Relaxed structures: C2/m CuAl(001) on Fm-3m TiN(100)

3 cells of CuAl(001) on 8 of TiN(100), with [130] along [001]; the film is strained by +0.3% and −1.8% in the plane and +0.5% along its normal. The learned potential PET-MAD placed the film on the substrate, for up to three pairs of terminations. DFT then relaxed up to 6 Å on each side of the interface, with the rest of the substrate held and the rest of the film rigid, and the same atoms of each slab alone.

The interface (45 Al, 45 Cu, 48 N and 48 Ti atoms), relaxed in r2SCAN+rVV10:
186
Lattice="5.9858 5.9858 0 -5.9858 5.9858 0 0 0 43.2" pbc="T T F"
N -2.991 2.993 7.546
N 0.001 2.993 7.546
N -5.984 5.985 7.546
N -2.992 5.985 7.546
N 0.001 5.985 7.546
N 2.994 5.985 7.546
N -2.992 8.978 7.546
N 0.001 8.978 7.546
Ti -1.496 4.487 7.729
Ti 1.496 4.487 7.729
Ti -4.489 7.48 7.729
Ti -1.496 7.48 7.729
Ti 1.496 7.48 7.729
Ti 4.489 7.48 7.729
Ti -1.496 10.473 7.729
Ti 1.496 10.473 7.729
Ti -0.002 2.991 9.73
Ti 2.991 2.991 9.73
N -1.497 4.488 9.709
N 1.496 4.488 9.709
Ti -2.995 5.984 9.73
Ti -0.002 5.984 9.73
Ti 2.991 5.984 9.73
Ti 5.984 5.984 9.73
N -4.49 7.481 9.709
N -1.497 7.481 9.709
N 1.496 7.481 9.709
N 4.489 7.481 9.709
Ti -0.002 8.977 9.73
Ti 2.991 8.977 9.73
N -1.497 10.473 9.709
N 1.496 10.473 9.709
Ti 1.494 1.496 11.81
N -0.001 2.992 11.839
N 2.992 2.992 11.839
Ti -1.499 4.489 11.81
Ti 1.494 4.489 11.81
Ti 4.487 4.489 11.81
N -2.993 5.984 11.839
N -0.001 5.984 11.839
N 2.992 5.984 11.839
N 5.985 5.984 11.839
Ti -1.499 7.482 11.81
Ti 1.494 7.482 11.81
Ti 4.487 7.482 11.81
N -0.001 8.977 11.839
N 2.992 8.977 11.839
Ti 1.494 10.475 11.81
N 1.492 1.494 13.9
Ti -0.03 2.992 13.949
N -1.503 4.492 13.92
N 1.492 4.493 13.904
N 4.485 4.494 13.924
N -1.503 7.481 13.906
N 1.492 7.481 13.922
N 4.484 7.48 13.927
N 1.489 10.48 13.918
Ti -0.017 0.026 13.957
Ti -2.978 2.982 13.963
Ti 2.98 2.988 13.952
Ti -2.972 5.987 13.955
Ti -0.01 5.983 13.955
Ti 2.99 6.01 13.96
Ti -0.008 8.956 13.957
Ti -1.499 1.498 16.038
Ti 1.5 1.513 16.01
Ti -1.51 4.478 16.03
Ti 1.512 4.467 16.016
Ti -1.529 7.513 16.013
Ti 1.486 7.499 16.04
Ti -1.51 10.456 16.045
Ti 1.477 10.469 16.037
N -0.006 3.002 16.081
N 2.983 2.999 16.088
N -2.998 5.983 16.083
N -0.011 5.983 16.059
N 2.984 5.988 16.104
N 5.977 5.986 16.062
N -0.012 8.978 16.066
N 2.987 8.979 16.111
Ti 0.016 0.059 18.075
Ti -2.98 2.99 18.142
Ti 0.007 3.01 18.146
N 1.499 4.509 18.108
Ti -2.976 6.028 18.119
Ti -0.013 5.967 18.067
Ti 2.949 5.978 18.146
N -4.482 7.476 18.098
N -1.53 7.487 18.134
Ti -0.045 8.93 18.087
N 1.492 10.472 18.084
Ti 2.928 2.988 18.173
N -1.505 4.502 18.227
N 4.472 4.484 18.164
N 1.464 7.485 18.184
N 4.484 7.48 18.231
Cu 1.323 10.639 19.97
Cu 0.986 7.358 20.142
Cu -1.248 10.354 20.088
Cu -1.087 4.785 20.242
Cu -1.121 1.284 20.263
Cu 0.745 3.061 20.623
Al -4.914 6.809 21.288
Al 3.036 3.206 21.497
Al 0.996 5.26 21.48
Al 2.849 7.253 21.618
Al -3.034 4.999 21.661
Al 0.55 9.22 21.711
Al -1.149 6.989 21.75
Al -1.159 3.061 22.092
Al 4.8 5.455 22.182
Cu -3.249 7.157 23.126
Cu 1.108 3.18 23.221
Cu 0.961 7.188 23.241
Cu -4.936 5.186 23.324
Cu 2.643 5.211 23.292
Cu 2.611 9.152 23.314
Al 0.363 1.202 24.542
Al 0.329 5.175 24.537
Al -2.618 9.164 24.518
Cu -1.115 3.176 24.614
Al -2.593 5.182 24.557
Cu -1.148 7.168 24.606
Al 3.382 7.186 24.563
Al 0.294 9.167 24.63
Cu 4.841 5.193 24.674
Cu 2.642 5.19 25.871
Cu -3.344 7.186 25.871
Cu 2.642 9.181 25.871
Cu 1.016 3.178 25.961
Cu -4.969 5.173 25.961
Cu 1.016 7.169 25.961
Al -1.087 3.202 27.184
Al 4.899 5.197 27.184
Al -1.087 7.193 27.184
Al 2.894 3.188 27.419
Al -3.092 5.184 27.419
Al 2.894 7.179 27.419
Al 0.893 1.177 27.65
Al 0.893 5.168 27.65
Al 0.893 9.158 27.65
Cu -1.21 5.191 28.874
Cu 4.776 7.187 28.874
Cu -1.21 9.182 28.874
Cu -2.835 3.18 28.961
Cu 3.15 5.175 28.961
Cu -2.835 7.171 28.961
Cu 0.94 1.191 30.238
Al -0.507 3.188 30.213
Cu 0.94 5.181 30.238
Al -0.507 7.178 30.213
Cu 0.94 9.172 30.238
Al -0.507 11.169 30.213
Al 2.383 3.188 30.261
Al -3.602 5.183 30.261
Al 2.383 7.178 30.261
Cu -1.273 5.182 31.514
Cu 4.713 7.177 31.514
Cu -1.273 9.173 31.514
Cu -2.884 3.188 31.57
Cu 3.102 5.183 31.57
Cu -2.884 7.178 31.57
Al 0.981 1.19 32.77
Al 0.981 5.181 32.77
Al 0.981 9.171 32.77
Al -0.999 3.186 33.03
Al 4.987 5.181 33.03
Al -0.999 7.177 33.03
Al 2.971 3.186 33.273
Al -3.015 5.181 33.273
Al 2.971 7.176 33.273
Cu -0.701 1.192 34.62
Cu 0.849 3.186 34.551
Cu -5.137 5.181 34.551
Cu -0.701 5.182 34.62
Cu 0.849 7.177 34.551
Cu -0.701 9.173 34.62
Al 1.682 5.183 35.643
Al -4.304 7.178 35.643
Al 1.682 9.173 35.643
Al -1.503 3.188 35.791
Cu 3.072 3.189 35.765
Cu -2.914 5.184 35.765
Al 4.483 5.183 35.791
Al -1.503 7.178 35.791
Cu 3.072 7.179 35.765

The strained slab of C2/m CuAl(001) alone (45 Al and 45 Cu atoms), relaxed in r2SCAN+rVV10:
90
Lattice="5.9858 5.9858 0 -5.9858 5.9858 0 0 0 28.8" pbc="T T F"
Cu 0.544 3.209 6.637
Cu 0.544 7.2 6.637
Cu 0.544 11.191 6.637
Cu -1.05 1.214 6.719
Cu -1.05 5.205 6.719
Cu -1.05 9.195 6.719
Al 2.792 3.21 7.792
Al -3.194 5.205 7.792
Al 2.792 7.2 7.792
Al 0.969 1.214 7.902
Al 0.969 5.205 7.902
Al 0.969 9.195 7.902
Al -1.273 3.209 8.231
Al 4.713 5.205 8.231
Al -1.273 7.2 8.231
Cu 1.008 3.209 9.587
Cu -4.978 5.204 9.587
Cu 2.66 5.206 9.571
Cu -3.326 7.201 9.571
Cu 1.008 7.199 9.587
Cu 2.66 9.196 9.571
Al -2.627 5.207 10.833
Al 3.358 7.202 10.833
Al -2.628 9.198 10.833
Al 0.296 1.212 10.87
Cu -1.163 3.209 10.889
Al 0.296 5.202 10.87
Cu 4.823 5.205 10.889
Cu -1.163 7.2 10.889
Al 0.296 9.193 10.87
Cu 0.985 3.201 12.248
Cu -5.001 5.196 12.248
Cu 2.61 5.213 12.158
Cu -3.375 7.208 12.158
Cu 0.985 7.191 12.248
Cu 2.61 9.204 12.158
Al -1.119 3.225 13.471
Al 4.867 5.22 13.471
Al -1.119 7.215 13.471
Al 2.862 3.211 13.705
Al -3.124 5.206 13.705
Al 2.862 7.202 13.705
Al 0.861 1.2 13.937
Al 0.861 5.191 13.937
Al 0.861 9.181 13.937
Cu -2.867 3.203 15.248
Cu -1.242 5.214 15.16
Cu 3.119 5.198 15.248
Cu -2.867 7.193 15.248
Cu 4.744 7.209 15.16
Cu -1.242 9.205 15.16
Cu 0.908 1.214 16.525
Al -0.539 3.21 16.5
Al 2.352 3.21 16.548
Al -3.634 5.206 16.548
Cu 0.908 5.204 16.525
Al -0.539 7.201 16.5
Al 2.352 7.201 16.548
Cu 0.908 9.195 16.525
Al -0.539 11.191 16.5
Cu -1.304 5.205 17.801
Cu 4.681 7.2 17.801
Cu -1.304 9.195 17.801
Cu -2.916 3.21 17.857
Cu 3.07 5.206 17.857
Cu -2.916 7.201 17.857
Al 0.949 1.213 19.056
Al 0.949 5.204 19.056
Al 0.949 9.194 19.056
Al -1.031 3.209 19.317
Al 4.955 5.204 19.317
Al -1.031 7.2 19.317
Al 2.939 3.209 19.56
Al -3.047 5.204 19.56
Al 2.939 7.199 19.56
Cu 0.817 3.209 20.838
Cu -5.168 5.204 20.838
Cu 0.817 7.199 20.838
Cu -0.733 1.214 20.906
Cu -0.733 5.205 20.906
Cu -0.733 9.195 20.906
Al 1.65 5.206 21.93
Al -4.336 7.201 21.93
Al 1.65 9.196 21.93
Al -1.535 3.211 22.078
Cu 3.04 3.212 22.051
Cu -2.946 5.207 22.051
Al 4.451 5.206 22.078
Al -1.535 7.201 22.078
Cu 3.04 7.202 22.051

The interface (45 Al, 45 Cu, 48 N and 48 Ti atoms), relaxed in r2SCAN+rVV10:
186
Lattice="5.9858 5.9858 0 -5.9858 5.9858 0 0 0 43.2" pbc="T T F"
N -2.991 2.993 7.436
N 0.001 2.993 7.436
N -5.984 5.985 7.436
N -2.992 5.985 7.436
N 0.001 5.985 7.436
N 2.994 5.985 7.436
N -2.992 8.978 7.436
N 0.001 8.978 7.436
Ti -1.496 4.487 7.618
Ti 1.496 4.487 7.618
Ti -4.489 7.48 7.618
Ti -1.496 7.48 7.618
Ti 1.496 7.48 7.618
Ti 4.489 7.48 7.618
Ti -1.496 10.473 7.618
Ti 1.496 10.473 7.618
Ti -0.002 2.991 9.619
Ti 2.991 2.991 9.619
N -1.497 4.488 9.599
N 1.496 4.488 9.599
Ti -2.995 5.984 9.619
Ti -0.002 5.984 9.619
Ti 2.991 5.984 9.619
Ti 5.984 5.984 9.619
N -4.49 7.481 9.599
N -1.497 7.481 9.599
N 1.496 7.481 9.599
N 4.489 7.481 9.599
Ti -0.002 8.977 9.619
Ti 2.991 8.977 9.619
N -1.497 10.473 9.599
N 1.496 10.473 9.599
Ti 1.494 1.496 11.7
N -0.001 2.992 11.729
N 2.992 2.992 11.729
Ti -1.499 4.489 11.7
Ti 1.494 4.489 11.7
Ti 4.487 4.489 11.7
N -2.993 5.984 11.729
N -0.001 5.984 11.729
N 2.992 5.984 11.729
N 5.985 5.984 11.729
Ti -1.499 7.482 11.7
Ti 1.494 7.482 11.7
Ti 4.487 7.482 11.7
N -0.001 8.977 11.729
N 2.992 8.977 11.729
Ti 1.494 10.475 11.7
N 1.498 1.498 13.829
Ti 0 2.98 13.847
Ti 2.989 2.997 13.849
N -4.488 4.487 13.829
N -1.502 4.486 13.792
N 1.498 4.487 13.795
N 4.485 4.488 13.827
Ti -3.003 5.985 13.85
Ti 0.004 5.986 13.806
N -1.503 7.485 13.792
N 1.499 7.484 13.795
N 4.485 7.483 13.827
Ti 0 8.989 13.847
Ti 2.989 8.973 13.849
Ti 2.999 5.986 13.851
Ti 5.983 5.985 13.874
N -0.001 2.997 15.94
N 2.992 2.994 15.947
Ti -1.482 4.511 15.904
Ti 1.476 4.509 15.907
N -0.003 5.986 15.931
Ti -1.482 7.462 15.904
Ti 1.476 7.463 15.907
N -0.001 8.976 15.941
N 2.991 8.978 15.947
N 0.001 0.001 16.021
Ti -1.463 1.474 15.963
Ti 1.466 1.469 15.96
N -2.997 5.986 15.969
N 2.994 5.986 15.973
Ti -1.463 10.499 15.963
Ti 1.465 10.504 15.959
Ti 2.989 2.996 17.932
Ti 2.989 8.977 17.932
Ti 0.001 3.11 17.98
N -1.515 4.481 17.971
N 1.51 4.487 17.994
Ti -2.898 5.986 17.996
Ti 2.9 5.987 17.997
N -1.515 7.491 17.971
N 1.51 7.486 17.994
Ti 0.001 8.863 17.981
Ti -0.001 5.986 18.091
Ti 5.977 5.987 18.121
N -1.519 1.524 18.174
N 1.521 1.524 18.196
N -1.519 10.45 18.174
N 1.521 10.45 18.196
Al -1.429 1.878 20.158
Al 1.457 1.856 20.201
Al -1.43 10.102 20.158
Al 1.457 10.123 20.201
Al -1.387 5.991 20.543
Cu 0.014 3.866 20.565
Al 1.366 5.992 20.645
Cu 0.013 8.116 20.568
Cu 5.972 5.989 20.808
Cu -2.204 3.942 21.547
Cu 3.7 5.991 21.509
Cu -2.206 8.04 21.545
Cu 2.221 3.93 21.648
Cu 2.222 8.053 21.646
Cu -3.734 5.99 21.656
Al 0.131 4.053 22.983
Al 0.132 7.929 22.985
Al -1.787 1.962 23.073
Al -1.785 10.021 23.071
Al -5.721 5.992 23.158
Al -1.948 5.992 23.248
Al -3.837 3.921 23.446
Al -3.837 8.063 23.446
Al 2.174 5.99 23.48
Cu 0.016 2.009 24.681
Cu 0.022 5.991 24.662
Cu 0.016 9.974 24.681
Cu -1.614 3.989 24.766
Cu 4.36 5.992 24.773
Cu -1.614 7.994 24.766
Al 0.721 3.996 26.029
Al -5.264 5.992 26.029
Al 0.721 7.987 26.029
Cu -3.817 3.995 26.053
Al 3.612 3.996 26.076
Al -2.374 5.991 26.076
Cu 2.169 5.99 26.053
Cu -3.817 7.985 26.053
Al 3.612 7.987 26.076
Cu -0.044 2.009 27.326
Cu -0.044 5.999 27.326
Cu -0.044 9.99 27.326
Cu -1.67 3.987 27.416
Cu 4.316 5.982 27.416
Cu -1.67 7.977 27.416
Al -3.773 4.011 28.639
Al 2.213 6.006 28.639
Al -3.773 8.001 28.639
Al 0.208 3.997 28.874
Al -5.778 5.992 28.874
Al 0.208 7.987 28.874
Al -1.794 1.986 29.105
Al -1.794 5.976 29.105
Al -1.794 9.967 29.105
Cu 2.089 4.005 30.329
Cu -3.896 6 30.329
Cu 2.089 7.995 30.329
Cu 0.464 1.993 30.416
Cu 0.464 5.984 30.416
Cu 0.464 9.975 30.416
Cu -1.743 2.001 31.675
Al -3.179 3.999 31.661
Al -0.306 3.995 31.719
Cu -1.743 5.991 31.675
Al 2.807 5.994 31.661
Al 5.68 5.99 31.719
Al -3.179 7.989 31.661
Al -0.306 7.986 31.719
Cu -1.743 9.982 31.675
Cu 2.056 3.996 32.942
Cu -3.93 5.991 32.942
Cu 2.056 7.987 32.942
Cu 0.437 2.002 32.966
Cu 0.437 5.992 32.966
Cu 0.437 9.983 32.966
Al -1.638 2 34.263
Al -1.638 5.991 34.263
Al -1.638 9.981 34.263
Al -3.841 3.997 34.598
Al 2.145 5.992 34.598
Al -3.841 7.987 34.598
Al 0.286 3.996 34.707
Al -5.7 5.991 34.707
Al 0.286 7.987 34.707
Cu -1.832 3.996 35.788
Cu 4.154 5.991 35.788
Cu -1.832 7.987 35.788
Cu 2.529 3.995 35.858
Cu -3.457 5.991 35.858
Cu 2.529 7.986 35.858

The strained slab of C2/m CuAl(001) alone (45 Al and 45 Cu atoms), relaxed in r2SCAN+rVV10:
90
Lattice="5.9858 5.9858 0 -5.9858 5.9858 0 0 0 28.8" pbc="T T F"
Al -1.349 2.006 6.646
Al -1.349 5.996 6.646
Al -1.349 9.987 6.646
Cu 0.066 4.001 6.686
Cu -5.92 5.996 6.685
Cu 0.066 7.992 6.685
Al 1.462 2.006 6.798
Al 1.462 5.996 6.798
Al 1.462 9.987 6.798
Cu -2.131 4.001 7.806
Cu 3.855 5.996 7.807
Cu -2.131 7.992 7.806
Cu 2.274 4.001 7.896
Cu -3.712 5.996 7.896
Cu 2.274 7.992 7.896
Al 0.163 4.001 9.175
Al -5.823 5.996 9.175
Al 0.163 7.992 9.175
Al -1.837 2.006 9.412
Al -1.837 5.996 9.412
Al -1.838 9.987 9.412
Al -3.822 4.001 9.691
Al 2.163 5.996 9.691
Al -3.822 7.991 9.691
Cu 0.044 2.006 10.913
Cu 0.044 5.996 10.913
Cu 0.044 9.987 10.913
Cu -1.586 4.001 10.975
Cu 4.4 5.997 10.975
Cu -1.586 7.992 10.975
Cu -3.796 3.999 12.275
Al 0.742 4.001 12.25
Al 3.633 4.001 12.298
Al -5.244 5.996 12.25
Al -2.353 5.996 12.298
Cu 2.19 5.995 12.275
Cu -3.796 7.99 12.275
Al 0.742 7.991 12.25
Al 3.633 7.992 12.298
Cu -0.023 2.013 13.548
Cu -0.023 6.004 13.548
Cu -0.023 9.994 13.548
Cu -1.649 3.991 13.638
Cu 4.337 5.987 13.638
Cu -1.649 7.982 13.638
Al -3.752 4.015 14.861
Al 2.234 6.011 14.861
Al -3.752 8.006 14.861
Al 0.228 4.002 15.095
Al -5.757 5.997 15.095
Al 0.228 7.992 15.095
Al -1.773 1.99 15.327
Al -1.773 5.981 15.327
Al -1.773 9.972 15.327
Cu 0.485 1.998 16.638
Cu 2.11 4.009 16.55
Cu -3.876 6.005 16.55
Cu 0.485 5.989 16.638
Cu 2.11 8 16.55
Cu 0.485 9.979 16.638
Cu -1.722 2.005 17.897
Al -3.158 4.004 17.883
Al -0.285 4 17.941
Cu -1.722 5.996 17.897
Al 2.828 5.999 17.883
Al 5.701 5.995 17.941
Al -3.158 7.994 17.883
Al -0.285 7.99 17.941
Cu -1.722 9.986 17.897
Cu 0.457 2.006 19.188
Cu 2.077 4.001 19.164
Cu -3.909 5.996 19.164
Cu 0.457 5.997 19.188
Cu 2.077 7.991 19.164
Cu 0.457 9.987 19.188
Al -1.617 2.005 20.485
Al -1.617 5.996 20.485
Al -1.617 9.986 20.485
Al -3.82 4.001 20.82
Al 2.166 5.997 20.82
Al -3.82 7.992 20.82
Al 0.306 4.001 20.929
Al -5.679 5.996 20.929
Al 0.306 7.991 20.929
Cu -1.811 4.001 22.01
Cu 4.175 5.996 22.01
Cu -1.811 7.991 22.01
Cu 2.55 4 22.08
Cu -3.436 5.995 22.08
Cu 2.55 7.991 22.08

The interface (45 Al, 45 Cu, 48 N and 48 Ti atoms), relaxed in r2SCAN+rVV10:
186
Lattice="5.9858 5.9858 0 -5.9858 5.9858 0 0 0 43.2" pbc="T T F"
N -2.991 2.993 7.509
N 0.001 2.993 7.509
N -5.984 5.985 7.509
N -2.992 5.985 7.509
N 0.001 5.985 7.509
N 2.994 5.985 7.509
N -2.992 8.978 7.509
N 0.001 8.978 7.509
Ti -1.496 4.487 7.691
Ti 1.496 4.487 7.691
Ti -4.489 7.48 7.691
Ti -1.496 7.48 7.691
Ti 1.496 7.48 7.691
Ti 4.489 7.48 7.691
Ti -1.496 10.473 7.691
Ti 1.496 10.473 7.691
Ti -0.002 2.991 9.692
Ti 2.991 2.991 9.692
N -1.497 4.488 9.672
N 1.496 4.488 9.672
Ti -2.995 5.984 9.692
Ti -0.002 5.984 9.692
Ti 2.991 5.984 9.692
Ti 5.984 5.984 9.692
N -4.49 7.481 9.672
N -1.497 7.481 9.672
N 1.496 7.481 9.672
N 4.489 7.481 9.672
Ti -0.002 8.977 9.692
Ti 2.991 8.977 9.692
N -1.497 10.473 9.672
N 1.496 10.473 9.672
Ti 1.494 1.496 11.773
N -0.001 2.992 11.802
N 2.992 2.992 11.802
Ti -1.499 4.489 11.773
Ti 1.494 4.489 11.773
Ti 4.487 4.489 11.773
N -2.993 5.984 11.802
N -0.001 5.984 11.802
N 2.992 5.984 11.802
N 5.985 5.984 11.802
Ti -1.499 7.482 11.773
Ti 1.494 7.482 11.773
Ti 4.487 7.482 11.773
N -0.001 8.977 11.802
N 2.992 8.977 11.802
Ti 1.494 10.475 11.773
N 1.495 1.5 13.87
Ti -0.007 2.992 13.921
Ti 2.991 3.006 13.931
N -1.504 4.484 13.87
N 1.496 4.487 13.891
N 4.481 4.487 13.887
Ti -2.996 5.986 13.92
Ti 0.003 5.986 13.919
Ti 5.967 5.985 13.918
N -1.504 7.487 13.87
N 1.495 7.484 13.891
N 4.481 7.484 13.887
Ti -0.007 8.979 13.921
Ti 2.99 8.964 13.931
N 1.495 10.47 13.87
Ti 2.992 5.985 13.95
N -0.008 2.991 16.023
Ti -4.494 4.512 15.992
Ti -1.504 4.515 15.99
Ti 1.471 4.5 16.014
Ti 4.495 4.498 16.009
N 5.98 5.985 16.045
Ti -4.494 7.458 15.992
Ti -1.504 7.455 15.99
Ti 1.471 7.47 16.014
Ti 4.495 7.473 16.009
N -0.008 8.979 16.023
N 2.985 2.998 16.062
N -3.001 5.985 16.058
N -0.008 5.986 16.052
N 2.984 5.985 16.088
N 2.985 8.973 16.062
Ti -0.015 2.986 18.044
Ti -0.015 8.984 18.044
Ti -2.999 3.015 18.089
N -4.47 4.486 18.066
N -1.533 4.484 18.071
Ti -3.003 5.986 18.118
Ti -0.021 5.986 18.138
Ti 2.992 5.985 18.113
Ti 5.976 5.985 18.122
N -4.47 7.485 18.066
N -1.533 7.487 18.071
Ti -2.999 8.956 18.088
N -1.502 1.503 18.183
N 1.482 4.478 18.189
N 1.482 7.493 18.189
N -1.502 10.467 18.184
Cu 0.919 4.075 20.208
Cu 0.919 7.9 20.208
Cu -0.767 1.933 20.282
Cu -0.767 10.041 20.281
Cu -5.224 5.987 20.533
Cu -0.617 5.987 20.6
Al 1.585 2.039 21.457
Al -1.463 3.956 21.488
Al -1.463 8.018 21.488
Al 1.585 9.935 21.457
Cu 3.051 3.969 21.603
Cu -2.941 5.987 21.563
Al 1.682 5.987 21.569
Al 4.474 5.987 21.614
Cu 3.051 8.005 21.602
Cu -0.786 1.994 22.934
Cu 0.848 4.009 22.85
Cu 0.848 7.964 22.851
Cu -0.785 9.98 22.934
Cu -5.08 5.987 22.969
Cu -0.834 5.987 23.016
Al 3.097 4.006 24.162
Al -2.891 5.99 24.199
Al 3.097 7.973 24.162
Al 1.115 2.022 24.382
Al 1.089 5.985 24.408
Al 1.115 9.949 24.382
Al -0.923 3.987 24.635
Al 5.067 5.987 24.648
Al -0.923 7.987 24.635
Cu -3.018 4.001 25.886
Cu 2.968 5.996 25.886
Cu -3.018 7.992 25.886
Cu 1.343 3.985 25.974
Cu -4.643 5.98 25.974
Cu 1.343 7.975 25.974
Al 3.671 3.993 27.226
Al -2.315 5.988 27.226
Al 3.671 7.983 27.226
Al 0.576 1.997 27.273
Cu -0.868 3.991 27.25
Al 0.576 5.988 27.273
Cu 5.118 5.986 27.25
Cu -0.868 7.982 27.25
Al 0.576 9.978 27.273
Cu -3.08 4 28.523
Cu 2.905 5.995 28.523
Cu -3.08 7.991 28.523
Cu 1.279 3.983 28.613
Cu -4.706 5.978 28.613
Cu 1.279 7.973 28.613
Al -0.824 4.007 29.836
Al 5.162 6.002 29.836
Al -0.824 7.998 29.836
Al 3.157 3.993 30.071
Al -2.829 5.989 30.071
Al 3.157 7.984 30.071
Al 1.156 1.982 30.302
Al 1.156 5.973 30.302
Al 1.156 9.963 30.302
Cu -0.949 2.002 31.523
Cu -0.949 5.992 31.523
Cu -0.949 9.983 31.523
Cu -2.564 3.993 31.574
Cu 3.422 5.989 31.574
Cu -2.564 7.984 31.574
Cu 1.222 1.999 32.826
Cu 1.222 5.989 32.826
Cu 1.222 9.98 32.826
Al -0.229 3.996 32.867
Al 2.666 3.994 32.902
Al -3.32 5.99 32.902
Al 5.757 5.991 32.867
Al -0.229 7.987 32.867
Al 2.666 7.985 32.902
Cu -0.98 2 34.162
Cu -2.596 3.994 34.216
Cu -0.98 5.99 34.162
Cu 3.389 5.989 34.216
Cu -2.596 7.984 34.216
Cu -0.98 9.981 34.162
Al 1.197 1.998 35.389
Al 1.197 5.988 35.389
Al 1.197 9.979 35.389
Al -0.686 3.995 35.807
Al 3.123 3.994 35.814
Al -2.862 5.989 35.814
Al 5.3 5.99 35.807
Al -0.686 7.986 35.807
Al 3.123 7.984 35.814

The strained slab of C2/m CuAl(001) alone (45 Al and 45 Cu atoms), relaxed in r2SCAN+rVV10:
90
Lattice="5.9858 5.9858 0 -5.9858 5.9858 0 0 0 28.8" pbc="T T F"
Cu -0.678 2 6.681
Cu 0.705 3.996 6.652
Cu -5.281 5.991 6.652
Cu -0.678 5.991 6.681
Cu 0.705 7.986 6.652
Cu -0.678 9.981 6.681
Al 1.602 2 7.728
Al 1.602 5.991 7.728
Al 1.602 9.981 7.728
Al -1.546 3.995 7.768
Al 4.44 5.991 7.768
Al -1.546 7.986 7.768
Cu 3.008 3.995 7.91
Cu -2.977 5.991 7.91
Cu 3.008 7.986 7.91
Cu -0.825 2 9.239
Cu 0.837 3.995 9.188
Cu -5.149 5.99 9.188
Cu -0.825 5.991 9.239
Cu 0.837 7.986 9.188
Cu -0.825 9.982 9.239
Al 3.077 3.998 10.452
Al -2.909 5.993 10.452
Al 3.077 7.989 10.452
Al 1.095 1.999 10.647
Al 1.095 5.989 10.647
Al 1.095 9.98 10.647
Al -0.947 3.996 10.901
Al 5.038 5.991 10.901
Al -0.947 7.986 10.901
Cu -3.037 4.005 12.149
Cu 2.949 6 12.149
Cu -3.037 7.995 12.149
Cu 1.323 3.989 12.237
Cu -4.662 5.984 12.237
Cu 1.323 7.979 12.237
Al 0.556 2.001 13.537
Cu -0.887 3.995 13.514
Al 3.651 3.997 13.489
Al -2.334 5.992 13.489
Al 0.556 5.992 13.537
Cu 5.099 5.99 13.514
Cu -0.887 7.986 13.514
Al 3.651 7.987 13.489
Al 0.556 9.982 13.537
Cu -3.1 4.004 14.787
Cu 2.886 5.999 14.787
Cu -3.1 7.995 14.787
Cu 1.26 3.987 14.877
Cu -4.726 5.982 14.877
Cu 1.26 7.977 14.877
Al -0.843 4.011 16.1
Al 5.143 6.006 16.1
Al -0.843 8.002 16.1
Al 3.138 3.997 16.334
Al -2.848 5.992 16.334
Al 3.137 7.988 16.334
Al 1.136 1.986 16.566
Al 1.136 5.976 16.566
Al 1.136 9.967 16.566
Cu -0.968 2.006 17.787
Cu -2.583 3.997 17.837
Cu -0.968 5.996 17.787
Cu 3.403 5.992 17.837
Cu -2.583 7.988 17.837
Cu -0.968 9.986 17.787
Cu 1.202 2.003 19.09
Al -0.249 4 19.13
Cu 1.202 5.993 19.09
Al 5.737 5.995 19.13
Al -0.249 7.99 19.13
Cu 1.202 9.984 19.09
Al 2.647 3.998 19.166
Al -3.339 5.994 19.166
Al 2.647 7.989 19.166
Cu -1 2.004 20.426
Cu -1 5.994 20.426
Cu -1 9.985 20.426
Cu -2.616 3.998 20.48
Cu 3.37 5.993 20.48
Cu -2.616 7.988 20.48
Al 1.178 2.002 21.653
Al 1.178 5.992 21.653
Al 1.178 9.983 21.653
Al -0.706 3.999 22.071
Al 3.104 3.997 22.078
Al -2.882 5.993 22.078
Al 5.28 5.994 22.071
Al -0.706 7.989 22.071
Al 3.104 7.988 22.078
